Relaxed surfaces of Ni3Ge4 (C2/m)

Miller indices refer to the conventional cell with roughly a = 11.3 Å, b = 3.8 Å, c = 4.9 Å, beta = 103.4°. A slab's termination, or an adsorbate's site, needn't be the most stable one. Unless it was free, the lattice is the bulk crystal's, which may come from another functional.

A (310) slab (32 Ge and 24 Ni atoms), relaxed in r2SCAN:
56
Lattice="7.9225 0 0 1.5254 9.5164 0 0 0 24.4068" pbc="T T F"
Ge 6.112 1.797 7.597
Ge 6.93 6.581 7.759
Ge 1.732 1.172 7.867
Ni 3.906 1.825 7.992
Ni 4.627 6.587 8.071
Ge 4.394 4.123 8.211
Ge 5.191 8.874 8.234
Ge 2.347 5.905 8.26
Ni 2.899 8.311 8.603
Ni 2.154 3.518 8.677
Ni 7.717 0.846 8.945
Ge 7.739 3.47 8.853
Ge 8.437 8.164 8.895
Ni 6.088 5.144 9.459
Ni 5.274 0.413 9.588
Ge 3.633 2.088 10.345
Ge 4.438 6.777 10.41
Ni 2 6.93 10.556
Ni 1.197 2.241 10.666
Ge 1.826 4.556 10.805
Ge 2.66 9.303 10.754
Ge 7.586 6.284 10.873
Ge 6.755 1.553 11.018
Ni 7.35 3.913 11.253
Ge 4.919 4.033 11.309
Ni 8.257 8.658 11.321
Ge 5.771 8.68 11.397
Ni 2.68 0.826 12.166
Ni 3.367 5.625 12.241
Ge 1.802 7.287 13.01
Ge 1.128 2.418 13.098
Ni 7.238 7.309 13.086
Ni 6.62 2.538 13.154
Ge 7.215 4.898 13.389
Ge 6.384 0.167 13.534
Ge 4.222 1.895 13.602
Ni 4.85 4.21 13.74
Ge 4.913 6.665 13.653
Ni 5.573 9.037 13.851
Ge 3.134 9.19 13.997
Ge 2.414 4.363 14.062
Ni 8.696 6.038 14.819
Ni 7.882 1.307 14.948
Ni 6.253 5.605 15.462
Ge 7.059 7.803 15.512
Ge 6.231 2.98 15.554
Ni 3.893 2.933 15.73
Ni 4.674 7.656 15.804
Ge 3.701 0.546 16.147
Ge 1.653 2.328 16.196
Ge 2.382 7.094 16.173
Ni 2.946 9.38 16.336
Ni 2.142 4.626 16.415
Ge 4.316 5.279 16.539
Ge 8.565 9.386 16.648
Ge 7.858 4.654 16.81

A (310) slab (16 Ge and 12 Ni atoms), relaxed in r2SCAN with the first 12 atoms held:
28
Lattice="4.819 0 0 -1.2539 7.8227 0 0 0 23.6187" pbc="T T F"
Ni 1.234 6.019 9.768
Ge 3.621 6.27 10.026
Ge 2.256 3.83 10.198
Ni -0.176 4.081 10.455
Ge 0.123 1.641 10.627
Ni 2.311 7.624 11.415
Ge 0.935 5.785 12.203
Ni 1.234 3.345 12.375
Ge 3.621 3.596 12.633
Ge 2.256 1.156 12.804
Ni -0.176 1.407 13.062
Ge 3.688 6.79 13.234
Ge 1.992 3.15 7.214
Ni 2.405 0.895 7.268
Ge 0.053 1.011 7.365
Ge 2.168 6.569 7.51
Ni -0.266 6.707 7.851
Ge 0.032 4.419 8.055
Ni 3.601 2.477 8.777
Ge 2.203 0.625 9.619
Ni 2.3 4.959 14.018
Ge 0.851 3.069 14.721
Ni 1.266 0.634 14.935
Ge 3.707 0.839 15.375
Ge 1.006 6.376 15.442
Ni 3.464 6.459 15.584
Ge 3.733 4.18 15.865
Ni 2.388 2.431 16.3

A (001) slab (12 Ge and 9 Ni atoms), relaxed in r2SCAN:
21
Lattice="3.7341 0 0 1.8671 5.6029 0 0 0 26.503" pbc="T T F"
Ni 3.734 3.095 7.144
Ge 1.867 1.6 7.179
Ge 1.867 4.509 7.615
Ni 3.734 1.058 8.554
Ge 3.734 3.263 9.435
Ge 1.867 0.663 10.032
Ni 1.867 4.669 10.096
Ge 1.867 2.543 11.732
Ni 3.734 4.163 11.691
Ge 1.867 5.571 12.408
Ni 3.734 2.157 13.252
Ge 3.734 4.346 14.095
Ni 3.734 0.151 14.812
Ge 1.867 1.771 14.771
Ni 3.734 5.248 16.407
Ge 1.867 3.651 16.471
Ge 3.734 1.051 17.068
Ni 3.734 3.256 17.949
Ge 3.734 5.408 18.888
Ge 1.867 2.714 19.324
Ni 3.734 1.219 19.359

A (20-1) slab (16 Ge and 12 Ni atoms), relaxed in r2SCAN:
28
Lattice="3.7341 0 0 1.8671 6.5215 0 0 0 29.8417" pbc="T T F"
Ge 1.867 0.3 7.145
Ge 1.867 4.164 8.206
Ni 3.734 0.144 8.539
Ni 3.734 2.696 8.828
Ni 3.734 5.201 9.281
Ge 1.867 1.352 9.587
Ge 1.867 5.617 10.773
Ge 3.734 3.572 11.012
Ge 1.867 1.36 12.115
Ni 1.867 4.017 12.586
Ni 3.734 0.009 12.912
Ni 3.734 2.505 13.228
Ge 3.734 5.166 13.67
Ge 1.867 2.973 14.775
Ge 3.734 0.914 15.067
Ge 3.734 5.243 16.172
Ni 1.867 1.383 16.614
Ni 1.867 3.878 16.93
Ni 1.867 6.392 17.255
Ge 3.734 2.528 17.727
Ge 1.867 0.315 18.829
Ge 1.867 4.791 19.069
Ge 3.734 2.535 20.255
Ni 3.734 5.208 20.56
Ni 1.867 1.191 21.014
Ni 1.867 3.743 21.302
Ge 1.867 6.245 21.636
Ge 3.734 3.587 22.697

A (100) slab (12 Ge and 9 Ni atoms), relaxed in r2SCAN with the first 7 atoms held:
21
Lattice="3.7341 0 0 0 4.819 0 0 0 29.1417" pbc="T T F"
Ge 1.867 2.256 12.451
Ni 1.867 4.643 12.81
Ni 0 1.234 13.672
Ge 0 3.621 14.031
Ge 1.867 0.935 15.252
Ni 0 2.311 15.971
Ge 1.867 3.688 16.691
Ge 0 3.363 7.088
Ni 0 0.963 7.504
Ni 1.867 2.401 8.286
Ge 1.867 4.801 8.452
Ge 0 2.155 9.842
Ni 1.867 3.544 10.494
Ge 0 0.097 11.244
Ge 0 1.003 17.918
Ni 0 3.419 18.252
Ni 1.867 4.807 19.16
Ge 1.867 2.392 19.491
Ge 0 4.483 20.719
Ni 1.867 1.138 21.408
Ge 0 2.321 22.01
